CsNa2SbO4 (I-42m)

This crystal was modelled from RbNa2SbO4 (I-42m; itself a constructed crystal) by replacing Rb by Cs.

We optimised the atoms and lattice with plane-wave r2SCAN in our DFT code, keeping the symmetry. We then ran the hybrid HSE06 (VASP) on the result. For comparison we relaxed it with PBEsol (our DFT code) and the machine-learned potential SevenNet-0+D3(BJ).

Computing times, on virtual CPUs of a shared AMD EPYC server
Method | k-points | One run
r2SCAN (our DFT code) | 5×5×5 | 36 s on 1 CPU
PBEsol (our DFT code) | 5×5×5 | 36 s on 1 CPU
TASK (VASP) | 5×5×5 | not given
r2SCAN+D3(BJ) (our DFT code) | 5×5×5 | 60 s on 1 CPU
HSE06 (VASP) | 3×3×3 | not given
RS-DDH (VASP) | 3×3×3 | not given
SevenNet-0+D3(BJ) | n/a | under 1 s on 1 CPU
One run is the wall time to compute the 8-atom cell from scratch, at fixed geometry with those k-points, plus any analysis of its bands, orbitals and charges, which differs between methods. One run of RS-DDH (VASP) leaves out the run for its permittivity.

Spin-orbit coupling is left out of the properties listed below, though the crystal holds Sb.

Property | r2SCAN | HSE06 | PBEsol | SevenNet-0+D3(BJ)
Band gap (eV) | 3.17 | 4.26 | 2.52 | n/a
Formation energy (eV/atom) | −1.715 | n/a | −1.594 | −1.682
Volume per atom (Å³) | 18.16 | n/a | 18.03 | 18.30
Mean static permittivity | 6.4 | n/a | 7.0 | n/a
Bulk modulus (GPa) | n/a | n/a | 39 | 37
Harmonic-mean electron mass (m_e) | 0.456 | n/a | 0.434 | n/a
Mean electronic permittivity | 2.80 | n/a | 3.02 | n/a

In r2SCAN the gap is direct; the valence edge is mainly O p. TASK in the program VASP disagrees on the harmonic-mean electron mass, giving 0.671 m_e. The hybrid RS-DDH in the program VASP disagrees on the band gap, giving 5.85 eV.

At 0 K, r2SCAN finds no imaginary vibration at the zone centre.

data_CsNa2SbO4
_symmetry_space_group_name_H-M 'I-42m'
_symmetry_Int_Tables_number 121
_cell_length_a 6.032
_cell_length_b 6.032
_cell_length_c 7.987
_cell_angle_alpha 90
_cell_angle_beta 90
_cell_angle_gamma 90
loop_
_atom_site_label
_atom_site_fract_x
_atom_site_fract_y
_atom_site_fract_z
O1 0.1795 0.1795 0.3615
Na1 0 0.5 0.25
Cs1 0 0 0
Sb1 0 0 0.5

Cs has 4 O at 2.95 Å; Na has 4 O at 2.39 Å; Sb has 4 O at 1.89 Å.